Relaxed surfaces of YCa2C6 (C2/m)

Miller indices refer to the conventional cell with roughly a = 7.3 Å, b = 3.8 Å, c = 9.9 Å, beta = 90.8°. A slab's termination, or an adsorbate's site, needn't be the most stable one. Unless it was free, the lattice is the bulk crystal's, which may come from another functional.

A (112) slab (24 C, 8 Ca and 4 Y atoms), relaxed in r2SCAN:
36
Lattice="4.0643 0 0 -0.8345 12.2012 0 0 0 24.4387" pbc="T T F"
C 2.97 7.596 7.797
C -0.155 3.387 7.902
C 2.947 4.203 7.896
Ca 1.061 5.923 7.913
C 3.685 0.307 8.211
C -0.239 11.691 8.225
Y 1.775 1.861 8.283
C -0.225 8.331 8.32
Ca 1.661 10.014 8.334
C 1.22 5.829 10.424
C 1.216 2.408 10.727
Ca 3.414 4.087 10.665
C 2.177 1.564 10.776
Y 0.008 0.015 10.877
Ca -0.179 8.114 10.971
C 2.027 9.802 10.961
C 1.073 10.646 10.972
C 2.019 6.368 11.218
C 3.536 3.977 13.221
C 3.529 0.543 13.478
Ca 1.67 2.231 13.468
C -0.416 11.9 13.467
Y 1.483 10.33 13.562
C 0.275 7.937 13.712
C 3.379 8.781 13.663
Ca 2.141 6.258 13.773
C 0.272 4.516 14.014
Ca 3.894 0.331 16.105
C 1.716 2.014 16.118
Y -0.284 8.484 16.155
C 1.87 10.038 16.228
C 0.896 10.855 16.213
Ca 0.43 4.422 16.526
C 2.609 6.142 16.543
C 1.646 6.958 16.537
C 2.586 2.749 16.642

A (10-1) slab (24 C, 8 Ca and 4 Y atoms), relaxed in r2SCAN:
36
Lattice="3.7592 0 0 0 12.2759 0 0 0 25.7348" pbc="T T F"
C 3.379 8.445 7.608
C 3.411 4.744 8.203
Ca 1.57 6.424 8.195
Y 1.555 10.062 8.447
C 0.357 3.767 8.533
C 3.362 11.712 8.483
C 0.418 0.375 8.623
Ca 2.204 2.095 8.789
C 3.49 8.296 8.87
C 1.764 6.416 10.656
C 1.734 10.021 10.783
Ca 0.032 4.465 11.171
C 1.971 2.669 11.34
Y 3.661 8.217 11.336
C 1.85 1.433 11.482
Ca 3.717 11.961 11.557
C 1.86 6.37 11.923
C 1.807 10 12.062
C 0.065 4.363 13.643
C 0.012 7.992 13.783
Ca 1.914 2.401 14.148
C 0.022 0.654 14.223
Y 1.97 6.145 14.37
C 3.66 11.693 14.365
Ca 1.84 9.898 14.534
C 0.138 4.342 14.922
C 0.108 7.946 15.05
C 2.141 6.066 16.835
Ca 3.427 12.267 16.917
C 1.454 1.711 17.082
C 2.269 2.65 17.222
C 1.515 10.595 17.173
Y 0.317 4.3 17.258
Ca 0.302 7.939 17.511
C 2.22 9.618 17.502
C 2.252 5.917 18.097
